Relaxed point defects in HfAl4C4 (P-3m1)

Each is one defect in a periodic cell, named by the atoms that it adds and removes. Nearby atoms may have rearranged, and its site needn't be the most stable one. Unless it was free, the lattice is the bulk crystal's, which may come from another functional.

One C vacancy (Al36C35Hf9, charge +2), loosely relaxed in r2SCAN:
80
Lattice="9.9944 0 0 4.9972 8.6554 0 0 0 10.9372" pbc="T T T"
Hf 1.677 2.888 0.016
Hf 5 2.885 0.004
Hf 8.321 2.891 0.02
Hf 3.337 5.766 -0.001
Hf 6.663 5.767 -0.001
Hf 4.996 8.637 0.024
C 5.001 4.808 1.345
C 9.997 7.697 1.338
C 3.334 1.914 1.357
C 6.669 1.92 1.356
C 9.998 1.923 1.433
C 8.337 4.809 1.356
C 11.66 4.812 1.357
C 6.674 7.7 1.353
C 13.323 7.702 1.353
Al 1.706 0.936 2.285
Al 8.29 0.936 2.285
Al 5 0.957 2.293
Al 3.336 3.849 2.295
Al 6.658 3.852 2.296
Al 9.995 3.892 2.284
Al 4.997 6.72 2.294
Al 8.334 6.728 2.293
Al 11.653 6.731 2.292
C 5.003 0.959 4.224
Al 9.997 1.922 4.198
C 3.341 3.849 4.218
C 6.664 3.85 4.218
C 5.002 6.727 4.217
C 8.335 6.733 4.222
C 11.661 6.732 4.223
C 1.669 0.96 4.254
C 8.335 0.961 4.251
C 9.998 3.845 4.252
Al 3.352 1.939 4.545
Al 6.647 1.941 4.544
Al 4.999 4.807 4.545
Al 8.307 4.815 4.55
Al 11.687 4.813 4.546
Al 6.66 7.665 4.549
Al 13.334 7.665 4.544
Al 9.995 7.691 4.557
Al 1.713 0.932 6.333
Al 8.286 0.935 6.329
Al 9.995 3.893 6.326
Al 4.999 0.948 6.38
Al 3.346 3.852 6.375
Al 6.655 3.855 6.374
Al 5.001 6.718 6.378
Al 8.333 6.733 6.384
Al 11.652 6.736 6.378
C 3.316 1.935 6.727
C 6.677 1.936 6.723
C 4.997 4.807 6.728
C 8.329 4.788 6.715
C 11.663 4.784 6.72
C 6.647 7.697 6.722
C 9.991 7.689 6.72
C 13.345 7.696 6.725
Al 8.326 4.796 8.648
Al 9.993 7.694 8.641
Al 3.326 1.926 8.656
Al 6.668 1.926 8.655
Al 9.991 1.917 8.688
Al 4.999 4.803 8.652
Al 11.664 4.795 8.651
Al 6.657 7.697 8.652
Al 13.336 7.693 8.656
C 1.646 0.965 9.584
C 4.994 0.958 9.594
C 8.335 0.963 9.587
C 3.323 3.837 9.61
C 6.664 3.836 9.607
C 9.99 3.825 9.58
C 4.994 6.729 9.61
C 8.324 6.722 9.595
C 11.656 6.722 9.597
Hf 9.998 5.785 10.92
Hf 8.343 8.648 10.936
Hf 11.651 8.647 10.931

One Hf vacancy (Al36C36Hf8, charge -4), loosely relaxed in r2SCAN:
80
Lattice="9.9944 0 0 4.9972 8.6554 0 0 0 10.9372" pbc="T T T"
Hf 8.374 2.811 0.002
Hf 11.607 2.804 0.005
Hf 8.23 8.653 0.003
Hf 9.995 5.776 0.055
C 3.331 1.929 1.332
C 6.669 1.928 1.337
C 5 4.821 1.341
C 9.994 2.029 1.409
C 8.338 4.816 1.365
C 11.651 4.818 1.365
C 6.747 7.648 1.409
C 13.244 7.649 1.418
C 9.995 7.685 1.361
Al 1.563 0.905 2.22
Al 8.43 0.903 2.214
Al 4.995 6.855 2.213
Al 4.998 0.942 2.254
Al 3.313 3.864 2.254
Al 6.676 3.86 2.255
Al 9.993 3.86 2.302
Al 8.331 6.726 2.299
Al 11.658 6.732 2.299
C 1.661 0.962 4.193
C 4.998 0.958 4.196
C 8.337 0.961 4.191
C 3.327 3.853 4.196
C 6.67 3.853 4.197
C 9.996 3.857 4.249
C 4.999 6.744 4.189
C 8.336 6.732 4.246
C 11.654 6.731 4.247
Al 3.321 1.92 4.52
Al 6.672 1.919 4.517
Al 9.993 1.925 4.544
Al 4.995 4.822 4.517
Al 6.661 7.696 4.542
Al 13.325 7.695 4.537
Al 8.333 4.813 4.571
Al 11.653 4.813 4.57
Al 9.993 7.689 4.57
Al 1.663 0.963 6.396
Al 4.995 0.969 6.362
Al 8.326 0.962 6.391
Al 3.335 3.845 6.362
Al 6.655 3.845 6.362
Al 9.992 3.836 6.415
Al 4.994 6.733 6.388
Al 8.316 6.739 6.415
Al 11.667 6.738 6.412
C 3.334 1.927 6.685
C 6.651 1.926 6.685
C 9.989 1.914 6.743
C 4.991 4.801 6.683
C 8.318 4.805 6.736
C 11.66 4.804 6.736
C 6.65 7.696 6.742
C 9.989 7.7 6.737
C 13.327 7.696 6.74
Al 3.33 1.926 8.633
Al 6.658 1.932 8.632
Al 4.995 4.799 8.63
Al 9.994 1.802 8.72
Al 8.311 4.798 8.678
Al 11.676 4.793 8.678
Al 9.99 7.716 8.679
Al 6.558 7.755 8.717
Al 13.423 7.752 8.712
C 1.745 1.008 9.514
C 8.241 1.01 9.523
C 4.994 6.63 9.522
C 4.994 0.973 9.571
C 3.338 3.839 9.566
C 6.648 3.841 9.567
C 9.988 3.837 9.592
C 8.319 6.73 9.596
C 11.657 6.729 9.601
Hf 6.76 0.007 10.928
Hf 4.99 2.882 10.878
Hf 6.611 5.847 10.929
Hf 3.382 5.853 10.926

One Al vacancy (Al35C36Hf9, charge -3), loosely relaxed in r2SCAN:
80
Lattice="9.9944 0 0 4.9972 8.6554 0 0 0 10.9372" pbc="T T T"
Hf 3.349 0.002 0.029
Hf 5.007 2.875 0.014
Hf 6.673 5.782 0.022
Hf 9.993 5.776 0.047
Hf 13.314 5.782 0.018
Hf 11.654 8.649 0.006
C 3.35 1.932 1.344
C 9.996 1.927 1.275
C 5.004 4.814 1.339
C 11.675 4.824 1.346
C 6.648 1.939 1.352
C 8.323 4.833 1.356
C 6.669 7.679 1.352
C 9.991 7.694 1.419
C 13.322 7.672 1.356
Al 1.656 0.965 2.241
Al 8.33 0.965 2.236
Al 9.993 3.837 2.24
Al 5.001 0.971 2.307
Al 3.305 3.832 2.279
Al 6.696 3.832 2.278
Al 8.319 6.734 2.311
Al 11.668 6.736 2.31
Al 4.994 6.768 2.28
C 1.676 0.961 4.154
C 5 0.968 4.237
C 8.324 0.959 4.153
C 3.332 3.847 4.22
C 6.671 3.847 4.22
C 9.999 3.853 4.155
C 5.001 6.739 4.221
C 8.327 6.731 4.24
C 11.667 6.73 4.24
Al 3.31 1.911 4.558
Al 6.686 1.911 4.557
Al 9.993 1.921 4.566
Al 4.999 4.81 4.552
Al 8.354 4.795 4.561
Al 11.637 4.795 4.561
Al 6.663 7.721 4.562
Al 9.994 7.692 4.556
Al 13.326 7.72 4.56
Al 4.996 0.962 6.381
Al 3.323 3.843 6.394
Al 6.672 3.843 6.39
Al 4.998 6.743 6.39
Al 8.326 6.731 6.38
Al 11.661 6.731 6.382
Al 1.613 0.992 6.457
Al 8.378 0.991 6.457
Al 9.993 3.781 6.47
C 9.989 1.919 6.572
C 3.326 1.914 6.726
C 6.661 1.913 6.723
C 4.995 4.807 6.715
C 8.336 4.807 6.726
C 11.647 4.808 6.729
C 6.666 7.7 6.723
C 9.991 7.692 6.726
C 13.316 7.697 6.724
Al 4.999 4.812 8.648
Al 3.318 1.89 8.657
Al 6.677 1.894 8.651
Al 8.361 4.821 8.661
Al 11.626 4.82 8.662
Al 6.687 7.719 8.658
Al 9.988 7.683 8.658
Al 13.314 7.721 8.656
C 4.996 0.954 9.594
C 3.325 3.844 9.569
C 6.662 3.84 9.568
C 4.997 6.735 9.566
C 8.323 6.729 9.585
C 11.66 6.736 9.591
C 1.775 0.89 9.679
C 8.212 0.895 9.675
C 9.988 3.983 9.678
Hf 10.004 0.075 10.783
Hf 8.401 2.851 10.776
Hf 11.611 2.855 10.791

One Al vacancy (Al35C36Hf9, charge -2, atomic moments summing to 0.5 μB), loosely relaxed in r2SCAN:
80
Lattice="9.9944 0 0 4.9972 8.6554 0 0 0 10.9372" pbc="T T T"
Hf 3.348 0.004 0.036
Hf 5.011 2.88 0.016
Hf 6.672 5.783 0.025
Hf 9.994 5.777 0.04
Hf 13.317 5.784 0.014
Hf 11.655 8.649 0.01
C 9.994 1.926 1.296
C 5.005 4.814 1.341
C 3.344 1.928 1.353
C 6.65 1.934 1.362
C 8.326 4.826 1.362
C 11.671 4.819 1.357
C 6.674 7.685 1.362
C 9.992 7.696 1.407
C 13.321 7.683 1.365
Al 1.657 0.964 2.244
Al 8.326 0.963 2.241
Al 9.993 3.838 2.245
Al 4.999 0.971 2.308
Al 3.306 3.834 2.279
Al 6.695 3.831 2.28
Al 8.325 6.73 2.311
Al 11.665 6.729 2.308
Al 4.993 6.767 2.277
C 1.674 0.961 4.181
C 4.998 0.965 4.238
C 8.322 0.959 4.176
C 3.332 3.848 4.222
C 9.997 3.849 4.185
C 6.669 3.85 4.221
C 5.001 6.737 4.22
C 8.331 6.733 4.239
C 11.663 6.73 4.238
Al 9.99 1.916 4.46
Al 4.998 4.81 4.549
Al 3.324 1.921 4.558
Al 6.668 1.923 4.553
Al 8.339 4.804 4.564
Al 11.651 4.802 4.563
Al 6.664 7.702 4.559
Al 9.995 7.693 4.561
Al 13.325 7.7 4.552
Al 1.651 0.971 6.423
Al 4.998 0.961 6.383
Al 8.341 0.97 6.407
Al 3.33 3.846 6.396
Al 6.666 3.846 6.391
Al 9.993 3.83 6.444
Al 4.997 6.737 6.389
Al 8.33 6.735 6.384
Al 11.659 6.734 6.384
C 9.991 1.924 6.555
C 3.327 1.918 6.728
C 6.663 1.919 6.724
C 4.994 4.808 6.721
C 8.328 4.81 6.728
C 11.654 4.809 6.73
C 6.662 7.695 6.727
C 9.992 7.693 6.732
C 13.321 7.696 6.725
Al 3.323 1.89 8.663
Al 6.677 1.891 8.657
Al 5 4.811 8.651
Al 8.354 4.824 8.664
Al 11.628 4.821 8.664
Al 6.693 7.714 8.664
Al 9.989 7.687 8.664
Al 13.307 7.721 8.658
C 4.996 0.958 9.595
C 3.325 3.845 9.581
C 6.661 3.839 9.578
C 4.995 6.735 9.578
C 8.325 6.724 9.592
C 11.66 6.729 9.598
C 1.771 0.893 9.667
C 8.22 0.894 9.664
C 9.987 3.972 9.665
Hf 10.006 0.067 10.779
Hf 8.394 2.855 10.774
Hf 11.619 2.861 10.791

One interstitial C atom (Al36C37Hf9, charge +2), loosely relaxed in r2SCAN:
82
Lattice="9.9944 0 0 4.9972 8.6554 0 0 0 10.9372" pbc="T T T"
Hf 8.316 2.938 0.023
Hf 3.332 5.707 0.045
Hf 1.69 2.862 0.054
Hf 4.984 2.88 0.062
C 8.33 4.79 1.343
C 6.681 7.642 1.35
C 10.024 7.665 1.329
C 3.37 1.878 1.351
C 6.709 1.876 1.367
C 5.014 4.774 1.377
C 11.689 4.815 1.361
C 13.352 7.698 1.384
C 10.035 1.925 1.576
Al 1.854 0.816 2.221
Al 8.323 0.928 2.202
Al 9.998 4.066 2.228
Al 5.042 0.923 2.278
Al 3.353 3.843 2.3
Al 6.667 3.823 2.303
Al 4.999 6.72 2.297
Al 8.348 6.723 2.262
Al 11.688 6.765 2.283
Al 10.293 2.075 3.743
C 1.769 0.931 4.157
C 5.081 0.94 4.223
C 3.364 3.841 4.219
C 6.691 3.819 4.237
C 10.038 3.919 4.16
C 5.009 6.73 4.234
C 8.358 6.726 4.196
C 11.705 6.778 4.229
C 8.54 1.055 4.349
Al 3.412 1.928 4.511
Al 8.319 4.817 4.521
Al 11.725 4.84 4.516
Al 6.684 7.645 4.515
Al 5.021 4.795 4.554
Al 10.013 7.68 4.569
Al 6.648 1.946 4.703
Al 13.362 7.629 4.697
C 9.174 1.424 5.463
Al 1.698 0.904 6.231
Al 9.979 3.876 6.234
Al 4.938 0.923 6.428
Al 3.333 3.825 6.368
Al 6.662 3.859 6.419
Al 5.029 6.689 6.414
Al 8.327 6.711 6.38
Al 11.615 6.666 6.42
C 9.804 1.796 6.58
C 3.267 1.909 6.712
C 11.636 4.728 6.705
C 4.989 4.779 6.737
C 8.337 4.775 6.7
C 6.656 7.687 6.699
C 9.982 7.665 6.719
C 6.582 1.919 6.777
C 13.303 7.586 6.771
Al 8.055 0.777 7.185
Al 8.347 4.785 8.638
Al 6.682 7.682 8.632
Al 9.998 7.665 8.637
Al 3.306 1.928 8.657
Al 10.02 1.918 8.734
Al 6.5 2.033 8.714
Al 11.653 4.739 8.651
Al 4.994 4.78 8.671
Al 13.343 7.444 8.704
C 8.305 0.924 9.356
C 9.988 3.804 9.546
C 1.64 0.971 9.566
C 4.98 0.974 9.582
C 3.321 3.838 9.604
C 6.664 3.866 9.586
C 5.016 6.713 9.59
C 8.337 6.732 9.558
C 11.655 6.69 9.571
Hf 6.674 5.754 10.935
Hf 10.016 5.795 10.888
Hf 5.032 8.567 10.913
Hf 8.362 8.627 10.87
Hf 11.654 8.642 10.886

One interstitial C atom (Al36C37Hf9, charge +4), relaxed in r2SCAN:
82
Lattice="9.9944 0 0 4.9972 8.6554 0 0 0 10.9372" pbc="T T T"
C 9.999 1.926 1.268
C 8.33 4.812 1.305
C 11.67 4.812 1.303
C 6.667 7.699 1.269
C 9.999 7.702 1.307
C 13.329 7.698 1.268
C 3.322 1.919 1.357
C 6.681 1.917 1.353
C 5.002 4.832 1.351
Al 1.641 0.947 2.139
Al 8.356 0.947 2.141
Al 4.999 6.765 2.139
Al 4.996 0.954 2.269
Al 3.324 3.85 2.27
Al 9.994 3.848 2.259
Al 6.675 3.853 2.266
Al 8.329 6.734 2.259
Al 11.656 6.733 2.262
C 0.013 0.007 4.03
C 1.331 0.768 4.107
C 8.68 0.76 4.102
C 4.998 7.139 4.092
C 4.997 0.944 4.206
C 3.315 3.858 4.206
C 6.688 3.863 4.203
C 9.998 3.897 4.187
C 8.373 6.709 4.189
C 11.625 6.712 4.19
Al 3.34 1.929 4.576
Al 6.637 1.941 4.58
Al 4.998 4.783 4.58
Al 8.351 4.821 4.559
Al 11.642 4.821 4.562
Al 9.996 7.673 4.562
Al 9.99 2.105 4.69
Al 6.817 7.598 4.69
Al 13.177 7.606 4.687
Al 4.993 0.943 6.369
Al 3.313 3.854 6.369
Al 6.681 3.859 6.372
Al 9.995 3.91 6.472
Al 8.382 6.702 6.469
Al 11.609 6.703 6.469
Al 1.645 0.95 6.594
Al 8.343 0.953 6.599
Al 4.996 6.751 6.607
C 3.309 1.912 6.656
C 6.671 1.917 6.655
C 9.989 1.954 6.711
C 4.994 4.821 6.655
C 8.32 4.804 6.727
C 11.665 4.804 6.727
C 6.685 7.675 6.71
C 9.992 7.701 6.725
C 13.298 7.679 6.71
Al 3.341 1.929 8.624
Al 6.646 1.929 8.624
Al 4.994 4.791 8.626
Al 8.321 4.806 8.648
Al 11.67 4.807 8.648
Al 9.997 7.701 8.646
Al 9.995 1.966 8.653
Al 6.702 7.67 8.652
Al 13.288 7.67 8.655
C 1.667 0.959 9.505
C 8.319 0.964 9.504
C 4.997 6.721 9.5
C 4.99 0.975 9.56
C 3.341 3.83 9.561
C 6.645 3.834 9.563
C 9.991 3.847 9.571
C 8.33 6.728 9.569
C 11.653 6.728 9.567
Hf 0.002 0 10.833
Hf 4.997 2.883 10.914
Hf 8.329 2.903 10.903
Hf 11.657 2.903 10.907
Hf 6.679 5.759 10.908
Hf 9.989 5.769 10.927
Hf 13.307 5.764 10.92
Hf 8.345 8.642 10.904
Hf 11.644 8.645 10.912

One interstitial C atom (Al36C37Hf9, charge -2), loosely relaxed in r2SCAN:
82
Lattice="9.9944 0 0 4.9972 8.6554 0 0 0 10.9372" pbc="T T T"
Hf 0.021 0.035 0.032
Hf 5.025 2.857 0.008
Hf 3.349 5.778 0.018
Hf 11.665 8.634 0.003
Hf 8.374 2.839 0.051
C 10.369 2.139 1.153
C 11.694 4.836 1.35
C 9.978 7.656 1.344
C 3.385 1.912 1.355
C 6.578 1.863 1.396
C 5.028 4.806 1.361
C 8.348 4.764 1.367
C 13.242 7.603 1.383
C 6.669 7.703 1.368
C 9.43 1.474 1.791
Al 1.813 0.946 2.273
Al 4.954 0.949 2.278
Al 3.355 3.843 2.279
Al 6.675 3.793 2.3
Al 10.08 3.973 2.271
Al 4.975 6.745 2.294
Al 8.335 6.718 2.28
Al 11.649 6.674 2.278
Al 7.921 0.706 2.473
C 4.975 0.939 4.22
C 1.65 0.955 4.189
C 3.344 3.836 4.213
C 6.666 3.823 4.231
C 9.997 3.805 4.184
C 4.995 6.721 4.226
C 8.328 6.711 4.212
C 11.646 6.695 4.221
C 8.229 0.891 4.35
Al 9.925 1.861 4.476
Al 8.334 4.78 4.546
Al 6.66 7.68 4.548
Al 3.319 1.914 4.565
Al 6.614 1.915 4.625
Al 5.007 4.795 4.56
Al 11.663 4.771 4.57
Al 13.312 7.628 4.622
Al 9.991 7.671 4.555
Al 4.978 0.934 6.403
Al 8.294 0.923 6.405
Al 1.642 0.951 6.376
Al 3.347 3.832 6.394
Al 6.669 3.837 6.405
Al 9.993 3.796 6.377
Al 5.011 6.713 6.405
Al 8.325 6.706 6.38
Al 11.645 6.695 6.402
C 3.318 1.904 6.697
C 9.966 1.883 6.713
C 5.008 4.793 6.719
C 8.338 4.783 6.707
C 11.657 4.769 6.697
C 13.32 7.64 6.748
C 6.668 7.677 6.706
C 9.987 7.666 6.717
C 6.632 1.911 6.756
Al 3.36 1.908 8.625
Al 10.02 1.913 8.649
Al 8.354 4.778 8.648
Al 11.682 4.804 8.625
Al 6.673 7.689 8.645
Al 10.017 7.676 8.642
Al 6.685 1.932 8.679
Al 5.014 4.799 8.657
Al 13.359 7.663 8.669
C 1.726 0.941 9.506
C 3.401 3.855 9.506
C 10.025 3.871 9.508
C 5.024 0.947 9.566
C 8.361 0.95 9.593
C 6.698 3.848 9.584
C 5.031 6.726 9.58
C 8.346 6.718 9.57
C 11.681 6.716 9.562
Hf 1.756 2.93 10.835
Hf 10.005 5.744 10.898
Hf 6.661 5.751 10.931
Hf 8.328 8.649 10.888

One interstitial C atom (Al36C37Hf9, charge -1, atomic moments summing to 0.6 μB), loosely relaxed in r2SCAN:
82
Lattice="9.9944 0 0 4.9972 8.6554 0 0 0 10.9372" pbc="T T T"
Hf 0.023 0.003 0.014
Hf 5.02 2.849 0.011
Hf 8.361 2.862 0.031
Hf 6.656 5.743 0.012
Hf 13.324 5.778 0.013
C 10.382 2.136 1.222
C 11.695 4.827 1.35
C 9.978 7.66 1.338
C 3.387 1.908 1.355
C 6.567 1.864 1.379
C 5.019 4.8 1.355
C 8.352 4.769 1.359
C 13.235 7.597 1.373
C 6.663 7.698 1.353
C 9.365 1.487 1.717
Al 1.839 0.936 2.283
Al 4.956 0.954 2.281
Al 3.357 3.839 2.288
Al 6.671 3.793 2.301
Al 10.079 3.985 2.286
Al 4.967 6.739 2.297
Al 8.333 6.716 2.282
Al 11.644 6.666 2.279
Al 7.892 0.687 2.457
C 4.99 0.941 4.219
C 1.661 0.953 4.193
C 3.347 3.836 4.218
C 6.67 3.828 4.228
C 10.001 3.815 4.195
C 5 6.719 4.226
C 8.331 6.714 4.21
C 11.653 6.705 4.217
C 8.261 0.904 4.32
Al 9.956 1.879 4.521
Al 6.663 7.679 4.549
Al 3.329 1.915 4.57
Al 6.628 1.923 4.617
Al 5.009 4.795 4.557
Al 8.334 4.785 4.552
Al 11.669 4.778 4.571
Al 13.323 7.632 4.617
Al 9.994 7.672 4.556
Al 1.656 0.948 6.381
Al 4.986 0.934 6.395
Al 8.308 0.929 6.408
Al 3.348 3.834 6.393
Al 6.671 3.839 6.4
Al 9.997 3.813 6.383
Al 5.012 6.71 6.399
Al 8.327 6.709 6.38
Al 11.649 6.702 6.396
C 3.326 1.905 6.701
C 6.644 1.91 6.743
C 9.978 1.891 6.706
C 5.009 4.793 6.728
C 8.337 4.786 6.711
C 11.663 4.777 6.7
C 13.324 7.649 6.741
C 6.667 7.677 6.708
C 9.989 7.668 6.712
Al 3.358 1.9 8.626
Al 10.018 1.915 8.641
Al 8.348 4.78 8.646
Al 11.678 4.807 8.624
Al 6.673 7.682 8.642
Al 10.005 7.674 8.632
Al 6.68 1.922 8.667
Al 5.013 4.793 8.662
Al 13.356 7.669 8.664
C 1.704 0.943 9.525
C 3.383 3.852 9.527
C 10.021 3.855 9.525
C 5.012 0.941 9.566
C 8.361 0.955 9.599
C 6.693 3.837 9.598
C 5.026 6.722 9.597
C 8.342 6.715 9.566
C 11.673 6.719 9.562
Hf 1.772 2.925 10.843
Hf 9.998 5.749 10.897
Hf 8.333 8.639 10.897
Hf 11.645 8.623 10.925

One interstitial Hf atom (Al36C36Hf10, charge +4), loosely relaxed in r2SCAN:
82
Lattice="9.9944 0 0 4.9972 8.6554 0 0 0 10.9372" pbc="T T T"
Hf 13.324 5.785 0.039
C 6.742 1.988 1.28
C 9.918 1.98 1.276
C 8.33 4.746 1.27
C 5.009 4.824 1.31
C 11.658 4.821 1.311
C 13.328 7.718 1.311
C 3.337 1.9 1.383
C 6.692 7.729 1.37
C 9.965 7.738 1.381
Al 1.352 1.136 2.182
Al 5.302 1.148 2.172
Al 8.338 6.404 2.181
Al 8.324 0.985 2.269
Al 3.332 3.846 2.294
Al 6.668 3.857 2.271
Al 9.991 3.858 2.269
Al 5.009 6.755 2.295
Al 11.645 6.758 2.292
Hf 3.337 0.025 3.164
C 1.709 0.954 4.147
C 4.961 0.953 4.138
C 8.329 6.793 4.138
C 8.332 0.969 4.203
C 3.335 3.904 4.219
C 6.658 3.868 4.204
C 10.005 3.869 4.201
C 4.969 6.729 4.221
C 11.699 6.726 4.22
Al 6.683 1.949 4.596
Al 9.972 1.95 4.596
Al 4.994 4.826 4.559
Al 8.329 4.805 4.595
Al 11.666 4.825 4.555
Al 13.328 7.704 4.558
Al 3.331 2.094 4.724
Al 6.538 7.63 4.717
Al 10.127 7.627 4.72
Al 8.327 0.963 6.387
Al 3.331 3.921 6.448
Al 6.649 3.868 6.385
Al 10.005 3.869 6.386
Al 4.948 6.719 6.442
Al 11.712 6.718 6.44
Al 1.655 0.98 6.519
Al 5.003 0.98 6.529
Al 8.326 6.739 6.532
C 6.661 1.938 6.692
C 9.988 1.94 6.692
C 3.327 1.954 6.718
C 5 4.82 6.731
C 8.326 4.819 6.692
C 11.651 4.819 6.73
C 6.646 7.7 6.716
C 10.006 7.697 6.716
C 13.323 7.714 6.73
Al 6.665 1.941 8.617
Al 9.988 1.943 8.618
Al 4.993 4.83 8.64
Al 8.323 4.819 8.619
Al 11.667 4.828 8.637
Al 9.997 7.705 8.649
Al 13.329 7.704 8.638
Al 3.33 1.939 8.651
Al 6.657 7.707 8.651
C 1.656 0.979 9.547
C 4.997 0.972 9.545
C 8.325 6.738 9.542
C 8.322 0.971 9.561
C 3.326 3.849 9.585
C 6.652 3.856 9.564
C 9.994 3.864 9.566
C 4.999 6.748 9.581
C 11.649 6.749 9.583
Hf 3.332 0.024 10.915
Hf 4.999 2.938 10.867
Hf 8.331 2.904 10.868
Hf 11.663 2.932 10.865
Hf 6.635 5.773 10.885
Hf 10.022 5.768 10.869
Hf 11.691 8.65 10.863
Hf 14.96 8.654 10.874

One interstitial Al atom (Al37C36Hf9, charge +3), loosely relaxed in r2SCAN:
82
Lattice="9.9944 0 0 4.9972 8.6554 0 0 0 10.9372" pbc="T T T"
Hf 9.995 5.772 0.037
Hf 9.993 0.002 0.063
C 3.37 1.948 1.332
C 6.629 1.945 1.328
C 5 4.774 1.323
C 8.328 4.81 1.33
C 11.67 4.81 1.33
C 9.998 7.702 1.332
C 10 1.914 1.372
C 6.655 7.711 1.375
C 13.339 7.703 1.365
Al 1.839 1.064 2.204
Al 8.159 1.069 2.205
Al 5.004 6.533 2.206
Al 4.994 0.963 2.292
Al 3.332 3.846 2.293
Al 6.665 3.849 2.29
Al 9.994 3.845 2.3
Al 8.323 6.735 2.301
Al 11.662 6.733 2.303
Al 0.006 0.001 3.443
C 1.583 0.914 4.161
C 8.418 0.913 4.159
C 5 0.956 4.223
C 3.328 3.851 4.222
C 6.674 3.852 4.219
C 9.998 3.89 4.227
C 8.367 6.712 4.229
C 11.632 6.714 4.229
C 5 6.831 4.16
Al 3.322 1.917 4.577
Al 6.671 1.918 4.576
Al 4.997 4.818 4.577
Al 8.336 4.812 4.572
Al 11.656 4.813 4.575
Al 9.996 7.686 4.574
Al 9.993 2.074 4.714
Al 6.791 7.616 4.715
Al 13.203 7.62 4.714
Al 4.996 0.959 6.38
Al 3.328 3.846 6.38
Al 6.665 3.848 6.382
Al 1.66 0.958 6.498
Al 8.332 0.959 6.502
Al 9.995 3.898 6.463
Al 4.996 6.735 6.507
Al 8.374 6.706 6.462
Al 11.616 6.707 6.464
C 3.32 1.916 6.699
C 6.666 1.918 6.7
C 9.991 1.941 6.736
C 4.994 4.813 6.699
C 8.317 4.801 6.742
C 11.667 4.801 6.743
C 6.676 7.681 6.738
C 9.992 7.703 6.744
C 13.308 7.683 6.737
Al 3.331 1.921 8.634
Al 6.661 1.921 8.636
Al 4.994 4.804 8.635
Al 9.995 1.914 8.672
Al 8.328 4.807 8.655
Al 11.665 4.808 8.658
Al 6.658 7.696 8.673
Al 9.999 7.699 8.658
Al 13.328 7.694 8.675
C 1.665 0.957 9.576
C 4.992 0.96 9.587
C 8.321 0.961 9.576
C 3.326 3.838 9.587
C 6.66 3.844 9.589
C 9.99 3.835 9.598
C 4.995 6.723 9.576
C 8.32 6.733 9.6
C 11.66 6.732 9.596
Hf 5.001 2.883 10.911
Hf 8.33 2.906 10.897
Hf 11.663 2.908 10.901
Hf 6.681 5.758 10.895
Hf 13.307 5.761 10.913
Hf 8.35 8.643 10.901
Hf 11.642 8.646 10.916

C in place of one Al atom (Al35C37Hf9, charge +1), loosely relaxed in r2SCAN:
81
Lattice="9.9944 0 0 4.9972 8.6554 0 0 0 10.9372" pbc="T T T"
Hf 1.677 2.89 0.003
Hf 3.335 5.772 0.005
Hf 5.001 8.647 -0.001
C 10 1.923 1.285
C 5 4.813 1.334
C 3.332 1.925 1.366
C 6.67 1.925 1.365
C 8.334 4.809 1.365
C 11.66 4.807 1.365
C 6.666 7.699 1.364
C 9.998 7.697 1.35
C 13.331 7.699 1.364
Al 1.631 0.98 2.247
Al 8.362 0.979 2.242
Al 9.99 3.806 2.246
Al 4.999 0.969 2.292
Al 3.335 3.846 2.299
Al 6.659 3.849 2.298
Al 4.999 6.727 2.3
Al 8.327 6.728 2.292
Al 11.662 6.73 2.293
C 5.002 0.972 4.222
C 1.338 1.16 4.204
C 8.662 1.154 4.202
C 9.994 1.922 4.234
C 10.003 3.461 4.212
C 3.344 3.854 4.219
C 6.657 3.856 4.219
C 5.002 6.72 4.22
C 8.326 6.729 4.219
C 11.672 6.728 4.221
Al 3.266 1.956 4.573
Al 6.727 1.957 4.571
Al 8.334 4.739 4.572
Al 11.656 4.734 4.574
Al 4.997 4.807 4.563
Al 6.607 7.732 4.571
Al 9.996 7.693 4.556
Al 13.386 7.732 4.57
Al 1.573 1.015 6.442
Al 4.997 0.964 6.355
Al 8.419 1.014 6.441
Al 9.995 3.74 6.445
Al 3.336 3.848 6.389
Al 6.658 3.849 6.387
Al 4.997 6.727 6.385
Al 8.327 6.73 6.359
Al 11.662 6.729 6.357
C 3.304 1.909 6.693
C 6.683 1.91 6.691
C 4.994 4.806 6.728
C 8.345 4.793 6.694
C 11.636 4.791 6.694
C 6.659 7.715 6.692
C 9.992 7.692 6.706
C 13.324 7.718 6.691
C 9.991 1.921 6.934
Al 3.322 1.912 8.633
Al 6.67 1.913 8.63
Al 4.998 4.808 8.647
Al 8.338 4.804 8.632
Al 11.652 4.804 8.633
Al 6.666 7.702 8.631
Al 9.993 7.693 8.625
Al 13.324 7.701 8.631
Al 9.997 1.923 8.776
C 1.678 0.945 9.629
C 8.309 0.949 9.632
C 4.993 0.959 9.584
C 3.326 3.838 9.589
C 6.662 3.838 9.59
C 9.989 3.863 9.631
C 4.992 6.729 9.585
C 8.321 6.724 9.586
C 11.658 6.726 9.586
Hf 4.999 2.885 10.93
Hf 8.321 2.888 10.933
Hf 6.664 5.77 10.936
Hf 9.995 5.776 10.925
Hf 8.337 8.65 10.931
Hf 11.656 8.647 10.925
